Relaxed structures: monolayer PdS2 on Ir(111)

The learned potential PET-MAD placed the sheet on the contact. DFT then relaxed the sheet and the contact's outer planes.

The sheet on a slab of the contact (Ir96Pd10S20), relaxed in r2SCAN+rVV10:
126
Lattice="5.407 0 0 0 27.6304 0 0 0 24.5699" pbc="T T F"
Ir 0 0 7.01
Ir 2.703 0 7.01
Ir 1.352 2.303 7.01
Ir 4.055 2.303 7.01
Ir 0 4.605 7.01
Ir 2.703 4.605 7.01
Ir 1.352 6.908 7.01
Ir 4.055 6.908 7.01
Ir 0 9.21 7.01
Ir 2.703 9.21 7.01
Ir 1.352 11.513 7.01
Ir 4.055 11.513 7.01
Ir 0 13.815 7.01
Ir 2.703 13.815 7.01
Ir 1.352 16.118 7.01
Ir 4.055 16.118 7.01
Ir 0 18.42 7.01
Ir 2.703 18.42 7.01
Ir 1.352 20.723 7.01
Ir 4.055 20.723 7.01
Ir 0 23.025 7.01
Ir 2.703 23.025 7.01
Ir 1.352 25.328 7.01
Ir 4.055 25.328 7.01
Ir 0 1.535 9.193
Ir 2.703 1.535 9.193
Ir 1.352 3.838 9.193
Ir 4.055 3.838 9.193
Ir 0 6.14 9.193
Ir 2.703 6.14 9.193
Ir 1.352 8.443 9.193
Ir 4.055 8.443 9.193
Ir 0 10.745 9.193
Ir 2.703 10.745 9.193
Ir 1.352 13.048 9.193
Ir 4.055 13.048 9.193
Ir 0 15.35 9.193
Ir 2.703 15.35 9.193
Ir 1.352 17.653 9.193
Ir 4.055 17.653 9.193
Ir 0 19.955 9.193
Ir 2.703 19.955 9.193
Ir 1.352 22.258 9.193
Ir 4.055 22.258 9.193
Ir 0 24.56 9.193
Ir 2.703 24.56 9.193
Ir 1.352 26.863 9.193
Ir 4.055 26.863 9.193
Ir 1.352 0.768 11.393
Ir 4.055 0.768 11.393
Ir 0 3.07 11.393
Ir 2.703 3.07 11.393
Ir 1.352 5.373 11.393
Ir 4.055 5.373 11.393
Ir 0 7.675 11.393
Ir 2.703 7.675 11.393
Ir 1.352 9.978 11.393
Ir 4.055 9.978 11.393
Ir 0 12.28 11.393
Ir 2.703 12.28 11.393
Ir 1.352 14.583 11.393
Ir 4.055 14.583 11.393
Ir 0 16.885 11.393
Ir 2.703 16.885 11.393
Ir 1.352 19.188 11.393
Ir 4.055 19.188 11.393
Ir 0 21.49 11.393
Ir 2.703 21.49 11.393
Ir 1.352 23.793 11.393
Ir 4.055 23.793 11.393
Ir 0 26.095 11.393
Ir 2.703 26.095 11.393
Ir 4.062 2.318 13.54
Ir 2.732 4.608 13.549
Ir 4.048 16.134 13.54
Ir 5.379 18.423 13.549
Ir 2.708 0.011 13.639
Ir 5.353 0.016 13.571
Ir 1.351 2.298 13.567
Ir 4.099 6.907 13.571
Ir 2.734 9.217 13.573
Ir 4.101 11.527 13.576
Ir 2.759 13.832 13.571
Ir 5.403 13.826 13.638
Ir 1.353 16.113 13.568
Ir 4.013 20.723 13.571
Ir 5.377 23.032 13.573
Ir 4.01 25.342 13.576
Ir 0.002 4.569 13.7
Ir 1.422 6.894 13.712
Ir 0.007 9.217 13.7
Ir 1.439 11.543 13.718
Ir 2.702 18.385 13.7
Ir 1.282 20.709 13.712
Ir 2.696 23.033 13.7
Ir 1.266 25.359 13.718
S 2.051 1.266 15.502
S 0.654 15.08 15.502
S 0.303 4.166 15.911
S 0.133 9.562 15.933
S 1.661 12.243 15.932
S 2.402 17.981 15.91
S 2.571 23.377 15.933
S 1.044 26.058 15.932
S 1.633 6.894 15.957
S 1.07 20.709 15.956
Pd 2.529 3.443 16.214
Pd 0.176 17.257 16.214
Pd 0.047 0.55 16.349
Pd 2.658 14.365 16.349
Pd 4.941 6.236 16.582
Pd 2.294 8.981 16.573
Pd 4.91 11.697 16.588
Pd 3.17 20.051 16.582
Pd 0.411 22.796 16.572
Pd 3.202 25.513 16.588
S 4.622 2.669 16.94
S 3.49 16.484 16.94
S 2.843 5.539 17.127
S 5.268 19.354 17.127
S 4.413 8.357 17.29
S 2.803 11.087 17.298
S 3.698 22.173 17.289
S 5.31 24.902 17.299
S 4.48 13.687 17.614
S 3.631 27.502 17.614

The sheet on a slab of the contact (Ir120Pd10S20), relaxed in r2SCAN+rVV10:
150
Lattice="5.407 0 0 0 27.6304 0 0 0 26.8178" pbc="T T F"
Ir 1.352 0.768 7.017
Ir 4.055 0.768 7.017
Ir 0 3.07 7.017
Ir 2.703 3.07 7.017
Ir 1.352 5.373 7.017
Ir 4.055 5.373 7.017
Ir 0 7.675 7.017
Ir 2.703 7.675 7.017
Ir 1.352 9.978 7.017
Ir 4.055 9.978 7.017
Ir 0 12.28 7.017
Ir 2.703 12.28 7.017
Ir 1.352 14.583 7.017
Ir 4.055 14.583 7.017
Ir 0 16.885 7.017
Ir 2.703 16.885 7.017
Ir 1.352 19.188 7.017
Ir 4.055 19.188 7.017
Ir 0 21.49 7.017
Ir 2.703 21.49 7.017
Ir 1.352 23.793 7.017
Ir 4.055 23.793 7.017
Ir 0 26.095 7.017
Ir 2.703 26.095 7.017
Ir 0 0 9.197
Ir 2.703 0 9.197
Ir 1.352 2.303 9.197
Ir 4.055 2.303 9.197
Ir 0 4.605 9.197
Ir 2.703 4.605 9.197
Ir 1.352 6.908 9.197
Ir 4.055 6.908 9.197
Ir 0 9.21 9.197
Ir 2.703 9.21 9.197
Ir 1.352 11.513 9.197
Ir 4.055 11.513 9.197
Ir 0 13.815 9.197
Ir 2.703 13.815 9.197
Ir 1.352 16.118 9.197
Ir 4.055 16.118 9.197
Ir 0 18.42 9.197
Ir 2.703 18.42 9.197
Ir 1.352 20.723 9.197
Ir 4.055 20.723 9.197
Ir 0 23.025 9.197
Ir 2.703 23.025 9.197
Ir 1.352 25.328 9.197
Ir 4.055 25.328 9.197
Ir 0 1.535 11.418
Ir 2.703 1.535 11.418
Ir 1.352 3.838 11.418
Ir 4.055 3.838 11.418
Ir 0 6.14 11.418
Ir 2.703 6.14 11.418
Ir 1.352 8.443 11.418
Ir 4.055 8.443 11.418
Ir 0 10.745 11.418
Ir 2.703 10.745 11.418
Ir 1.352 13.048 11.418
Ir 4.055 13.048 11.418
Ir 0 15.35 11.418
Ir 2.703 15.35 11.418
Ir 1.352 17.653 11.418
Ir 4.055 17.653 11.418
Ir 0 19.955 11.418
Ir 2.703 19.955 11.418
Ir 1.352 22.258 11.418
Ir 4.055 22.258 11.418
Ir 0 24.56 11.418
Ir 2.703 24.56 11.418
Ir 1.352 26.863 11.418
Ir 4.055 26.863 11.418
Ir 1.352 0.768 13.637
Ir 4.055 0.768 13.637
Ir 0 3.07 13.637
Ir 2.703 3.07 13.637
Ir 1.352 5.373 13.637
Ir 4.055 5.373 13.637
Ir 0 7.675 13.637
Ir 2.703 7.675 13.637
Ir 1.352 9.978 13.637
Ir 4.055 9.978 13.637
Ir 0 12.28 13.637
Ir 2.703 12.28 13.637
Ir 1.352 14.583 13.637
Ir 4.055 14.583 13.637
Ir 0 16.885 13.637
Ir 2.703 16.885 13.637
Ir 1.352 19.188 13.637
Ir 4.055 19.188 13.637
Ir 0 21.49 13.637
Ir 2.703 21.49 13.637
Ir 1.352 23.793 13.637
Ir 4.055 23.793 13.637
Ir 0 26.095 13.637
Ir 2.703 26.095 13.637
Ir 5.368 0.004 15.812
Ir 1.321 2.313 15.819
Ir 5.363 4.618 15.819
Ir 1.297 6.925 15.811
Ir 0.009 9.227 15.781
Ir 2.701 9.202 15.798
Ir 4.089 11.516 15.791
Ir 0.04 13.819 15.812
Ir 4.087 16.128 15.819
Ir 0.045 18.433 15.819
Ir 4.111 20.74 15.811
Ir 2.707 23.017 15.798
Ir 5.399 23.042 15.78
Ir 1.319 25.331 15.791
Ir 4.048 2.312 15.938
Ir 4.063 6.921 15.883
Ir 1.357 11.477 15.931
Ir 2.772 13.803 15.945
Ir 1.359 16.127 15.938
Ir 1.345 20.736 15.882
Ir 4.05 25.293 15.931
Ir 2.637 27.618 15.945
Ir 2.618 4.642 15.955
Ir 2.79 18.457 15.953
S 3.402 8.187 17.737
S 2.006 22.002 17.738
S 1.655 11.081 18.144
S 3.754 24.896 18.144
S 3.922 2.659 18.167
S 2.401 5.341 18.165
S 2.984 13.808 18.189
S 1.487 16.473 18.167
S 3.008 19.156 18.165
S 2.424 27.623 18.188
Pd 3.883 10.356 18.461
Pd 1.526 24.171 18.462
Pd 1.401 7.462 18.585
Pd 4.007 21.277 18.585
Pd 1.76 2.079 18.803
Pd 4.557 4.793 18.822
Pd 0.884 13.15 18.816
Pd 3.649 15.894 18.804
Pd 0.852 18.608 18.821
Pd 4.524 26.965 18.816
S 0.571 9.584 19.173
S 4.838 23.399 19.173
S 4.192 12.461 19.361
S 1.216 26.276 19.361
S 5.049 1.459 19.523
S 1.258 4.186 19.531
S 0.359 15.274 19.523
S 4.152 18.001 19.53
S 4.985 6.784 19.846
S 0.424 20.599 19.846
